Relaxed structures: SrWO4

In SrWO4, a fraction x of the Sr atoms was replaced by Ca. Every composition used one cell of 12 atoms with 2 of these sites, and the atoms and the lattice relaxed.

SrWO4 (P2/c), relaxed in PBEsol (Quantum ESPRESSO):
{"group": "P2/c", "cell": {"a": 5.385, "b": 5.773, "c": 5.328, "beta": 95.26}, "sites": [["O", "4g", 0.2728, 0.1174, 0.1225], ["O", "4g", 0.2922, 0.4304, 0.5006], ["Sr", "2e", 0, 0.2335, 0.75], ["W", "2f", 0.5, 0.3218, 0.25]]}

SrWO4 (P2/c), relaxed in LDA (VASP):
{"group": "P2/c", "cell": {"a": 5.364, "b": 5.66, "c": 5.297, "beta": 95.97}, "sites": [["O", "4g", 0.2698, 0.1122, 0.1262], ["O", "4g", 0.2924, 0.4325, 0.5013], ["Sr", "2e", 0, 0.2347, 0.75], ["W", "2f", 0.5, 0.3214, 0.25]]}

SrCaW2O8 (P2), relaxed in LDA (VASP):
{"group": "P2", "cell": {"a": 5.231, "b": 5.596, "c": 5.237, "beta": 95.87}, "sites": [["Ca", "1c", 0.5, 0.7703, 0], ["O", "2e", 0.1402, 0.888, 0.7348], ["O", "2e", 0.2434, 0.4297, 0.7049], ["O", "2e", 0.2573, 0.5763, 0.2836], ["O", "2e", 0.3786, 0.1047, 0.2638], ["Sr", "1a", 0, 0.2321, 0], ["W", "1b", 0, 0.6826, 0.5], ["W", "1d", 0.5, 0.3177, 0.5]]}

SrCaW2O8 (P2), relaxed in r2SCAN (VASP):
{"group": "P2", "cell": {"a": 5.285, "b": 5.769, "c": 5.308, "beta": 94.72}, "sites": [["Ca", "1c", 0.5, 0.7745, 0], ["O", "2e", 0.1406, 0.8793, 0.7294], ["O", "2e", 0.2398, 0.4253, 0.7003], ["O", "2e", 0.2591, 0.5803, 0.2858], ["O", "2e", 0.3766, 0.1143, 0.2686], ["Sr", "1a", 0, 0.2274, 0], ["W", "1b", 0, 0.681, 0.5], ["W", "1d", 0.5, 0.3188, 0.5]]}

CaWO4 (P2/c), relaxed in PBEsol (Quantum ESPRESSO):
{"group": "P2/c", "cell": {"a": 5.151, "b": 5.737, "c": 5.161, "beta": 94.03}, "sites": [["Ca", "2e", 0, 0.2132, 0.75], ["O", "4g", 0.2599, 0.1185, 0.1161], ["O", "4g", 0.2934, 0.4136, 0.5278], ["W", "2f", 0.5, 0.3194, 0.25]]}

CaWO4 (P2/c), relaxed in LDA (VASP):
{"group": "P2/c", "cell": {"a": 5.103, "b": 5.531, "c": 5.156, "beta": 95.64}, "sites": [["Ca", "2e", 0, 0.2272, 0.75], ["O", "4g", 0.2591, 0.104, 0.1122], ["O", "4g", 0.2851, 0.4223, 0.5121], ["W", "2f", 0.5, 0.3137, 0.25]]}
